Computed properties of K3RhClF5 (Cm)

This crystal was built from Rb3RhCl6 (P-3m1; itself a constructed crystal) by replacing 83.3% of the Cl by F in an ordered pattern, then replacing Rb by K.

Our DFT code relaxed the cell in HSE06, with our DFT code's soft PAW datasets, plane waves to 420 eV, Gaussian smearing of 0.02 eV. A copy was also relaxed with r2SCAN (our DFT code) and r2SCAN+SOC (our DFT code).

Computing times, on virtual CPUs of a shared AMD EPYC server
Method | k-points | One run
HSE06 (our DFT code) | 5×5×4 | 1.9 min on 2 CPUs
r2SCAN (our DFT code) | 5×5×4 | 74 s on 1 CPU
r2SCAN+SOC (our DFT code) | 5×5×4 | 66 s on 2 CPUs
mTASK (VASP) | 5×5×4 | not given
Hartree-Fock (our DFT code) | 3×3×2 | 1.7 min on 1 CPU
PBEsol+DMFT (w2dynamics) | 6×6×6 | not given
One run is the wall time to compute the 10-atom cell from scratch, at fixed geometry with those k-points, plus any analysis of its bands, orbitals and charges, which differs between methods. DMFT's k-points and times are for primitive cells, which can have fewer atoms, and one run covers its bands and all the iterations of its loop.

A machine-learned potential finds that this structure, once disturbed, distorts and gains at least 20 meV per atom.

The crystal is monoclinic (Cm). Its primitive cell in extended XYZ format, in Å:
10
Lattice="6.301 0.0448 0.5211 -3.1117 5.3896 0 0.5992 0.3459 6.6669" pbc="T T T"
F -1.412 4.781 4.465
F 5.106 0.925 2.739
F 0.323 1.776 4.465
F 3.354 3.96 2.739
F 2.119 4.817 5.054
Cl 1.861 1.074 1.851
K 3.545 5.64 7.128
K 0.545 3.907 3.03
K 3.515 2.029 4.497
Rh 3.475 5.599 3.828

Rh has 1 Cl at 2.33 and 5 F at 1.97 to 1.99 Å.

At 0 K, PBEsol in our DFT code finds it unstable, with imaginary vibration at the zone centre (down to 52i cm⁻¹).

Method | Band gap (eV) | Formation energy (eV/atom) | Volume per atom (Å³)
HSE06 | 4.29 | −2.359 | 22.51
r2SCAN | 2.48 | −2.429 | 21.10
r2SCAN+SOC | 2.41 | −2.431 | 21.11

Hartree-Fock typically makes a semiconductor's gap 5.9 eV too wide. Hartree-Fock in our DFT code disagrees on the band gap, giving 13.44 eV. Dynamical mean-field theory (PBEsol+DMFT in w2dynamics; U = 4.5 eV and J = 0.67 eV on Rh d; a static U of 4 eV on Cl p and 12 eV on F p) describes the paramagnet at 600 K. Such results depend on U and J, and a gap is typically 0.6 eV off. The paramagnet is an insulator, whose states are 86% Rh d just below the gap and 78% just above. It has a gap of about 2.4 eV and no large unscreened d moment.